Relaxed structures from a DFT study of an NbOI2-type monolayer of NbOCl2; at +2% strain along the halogen-bridged axis with the other axis held

They can include metastable forms, forms that only their symmetry keeps from distorting, and reference structures, such as a clean host or a free molecule. Many lattices were held, and may come from another functional.

A free-standing sheet (4 Cl, 2 Nb and 2 O atoms), relaxed in r2SCAN+rVV10:
8
Lattice="3.8656 0 0 0 6.8138 0 0 0 18" pbc="T T F"
Cl 0.049 0 7.057
Cl 0.049 3.407 7.345
Nb 0.049 1.483 9
O 1.982 1.529 9
Nb 0.049 5.331 9
O 1.982 5.285 9
Cl 0.049 3.407 10.655
Cl 0.049 0 10.943

A free-standing sheet (4 Cl, 2 Nb and 2 O atoms), relaxed in r2SCAN+rVV10:
8
Lattice="3.8656 0 0 0 6.8138 0 0 0 18" pbc="T T F"
Cl 0.019 0 7.092
Cl 3.862 3.407 7.382
Nb 0.149 1.483 9.033
O 1.966 1.532 9.033
Nb 0.149 5.331 9.033
O 1.965 5.282 9.032
Cl 3.862 3.407 10.684
Cl 0.019 0 10.974

A free-standing sheet (4 Cl, 2 Nb and 2 O atoms), relaxed in r2SCAN+rVV10:
8
Lattice="3.8656 0 0 0 6.8138 0 0 0 18" pbc="T T F"
Cl 0.049 0 7.056
Cl 0.049 3.407 7.352
O 1.976 1.514 9
Nb 3.8 1.48 9
Nb 0.164 5.334 9
O 1.988 5.3 9
Cl 0.049 3.407 10.648
Cl 0.049 0 10.944

A free-standing sheet (4 Cl, 2 Nb and 2 O atoms), relaxed in r2SCAN+rVV10 while held at one point of the path of reversal:
8
Lattice="3.8656 0 0 0 6.8138 0 0 0 18" pbc="T T F"
Cl 0.049 0 7.089
Cl 0.049 3.407 7.385
O 1.976 1.514 9.033
Nb 3.799 1.48 9.033
Nb 0.164 5.334 9.033
O 1.988 5.3 9.033
Cl 0.049 3.407 10.681
Cl 0.049 0 10.977

A free-standing sheet (4 Cl, 2 Nb and 2 O atoms), relaxed in r2SCAN:
8
Lattice="3.8808 0 0 0 6.8467 0 0 0 18" pbc="T T F"
Cl 0.049 0 7.059
Cl 0.049 3.423 7.351
Nb 0.049 1.488 9
O 1.99 1.53 9
O 1.99 5.317 9
Nb 0.049 5.358 9
Cl 0.049 3.423 10.649
Cl 0.049 0 10.941

A free-standing sheet (4 Cl, 2 Nb and 2 O atoms), relaxed in r2SCAN:
8
Lattice="3.8808 0 0 0 6.8467 0 0 0 18" pbc="T T F"
Cl 0.017 0 7.095
Cl 3.874 3.423 7.388
Nb 0.159 1.488 9.033
O 1.968 1.534 9.033
O 1.968 5.313 9.033
Nb 0.159 5.358 9.033
Cl 3.874 3.423 10.678
Cl 0.017 0 10.971

A free-standing sheet (4 Cl, 2 Nb and 2 O atoms), relaxed in r2SCAN:
8
Lattice="3.8808 0 0 0 6.8467 0 0 0 18" pbc="T T F"
Cl 0.049 0 7.057
Cl 0.049 3.423 7.359
O 1.987 1.513 9
Nb 3.802 1.485 9
O 1.992 5.333 9
Nb 0.177 5.362 9
Cl 0.049 3.423 10.641
Cl 0.049 0 10.943

A free-standing sheet (4 Cl, 2 Nb and 2 O atoms), relaxed in r2SCAN while held at one point of the path of reversal:
8
Lattice="3.8808 0 0 0 6.8467 0 0 0 18" pbc="T T F"
Cl 0.049 0 7.09
Cl 0.049 3.423 7.392
O 1.987 1.513 9.032
Nb 3.802 1.485 9.033
O 1.992 5.333 9.033
Nb 0.177 5.362 9.033
Cl 0.049 3.423 10.674
Cl 0.049 0 10.975

A free-standing sheet (4 Cl, 2 Nb and 2 O atoms), relaxed in PBEsol:
8
Lattice="3.8683 0 0 0 6.7834 0 0 0 18" pbc="T T F"
Cl 0.049 0 7.076
Cl 0.049 3.392 7.36
Nb 0.049 1.482 9
O 1.983 1.527 9
Nb 0.049 5.301 9
O 1.983 5.256 9
Cl 0.049 3.392 10.64
Cl 0.049 0 10.924

A free-standing sheet (4 Cl, 2 Nb and 2 O atoms), relaxed in PBEsol:
8
Lattice="3.8683 0 0 0 6.7834 0 0 0 18" pbc="T T F"
Cl 0.019 0 7.112
Cl 3.862 3.392 7.397
Nb 0.149 1.482 9.033
O 1.97 1.531 9.033
Nb 0.149 5.301 9.033
O 1.97 5.253 9.033
Cl 3.862 3.392 10.669
Cl 0.019 0 10.954

A free-standing sheet (4 Cl, 2 Nb and 2 O atoms), relaxed in PBEsol:
8
Lattice="3.8683 0 0 0 6.7834 0 0 0 18" pbc="T T F"
Cl 0.049 0 7.075
Cl 0.049 3.392 7.368
O 1.973 1.51 9
Nb 3.801 1.479 9
Nb 0.166 5.304 9
O 1.994 5.273 9
Cl 0.049 3.392 10.632
Cl 0.049 0 10.925

A free-standing sheet (4 Cl, 2 Nb and 2 O atoms), relaxed in PBEsol while held at one point of the path of reversal:
8
Lattice="3.8683 0 0 0 6.7834 0 0 0 18" pbc="T T F"
Cl 0.05 0 7.108
Cl 0.049 3.392 7.4
O 1.973 1.512 9.031
Nb 3.801 1.479 9.033
Nb 0.166 5.304 9.033
O 1.994 5.273 9.034
Cl 0.049 3.391 10.665
Cl 0.049 0 10.958

A free-standing sheet (4 Cl, 2 Nb and 2 O atoms), relaxed in LDA:
8
Lattice="3.8211 0 0 0 6.7222 0 0 0 18" pbc="T T F"
Cl 0.03 0 7.12
Cl 0.017 3.361 7.399
Nb 0.102 1.472 9.033
O 1.956 1.532 9.033
O 1.956 5.19 9.033
Nb 0.102 5.25 9.033
Cl 0.017 3.361 10.667
Cl 0.03 0 10.946

A free-standing sheet (4 Cl, 2 Nb and 2 O atoms), relaxed in LDA:
8
Lattice="3.8211 0 0 0 6.7222 0 0 0 18" pbc="T T F"
Cl 0.049 0 7.086
Cl 0.049 3.361 7.366
O 1.95 1.527 9
Nb 3.82 1.471 9
O 1.968 5.195 9
Nb 0.098 5.251 9
Cl 0.049 3.361 10.634
Cl 0.049 0 10.914

A free-standing sheet (4 Cl, 2 Nb and 2 O atoms), relaxed in LDA while held at one point of the path of reversal:
8
Lattice="3.8211 0 0 0 6.7222 0 0 0 18" pbc="T T F"
Cl 0.048 6.721 7.119
Cl 0.049 3.364 7.399
Nb 0.096 1.471 9.033
O 1.967 1.528 9.023
O 1.95 5.194 9.043
Nb 0.002 5.251 9.032
Cl 0.049 3.359 10.667
Cl 0.049 0.002 10.947
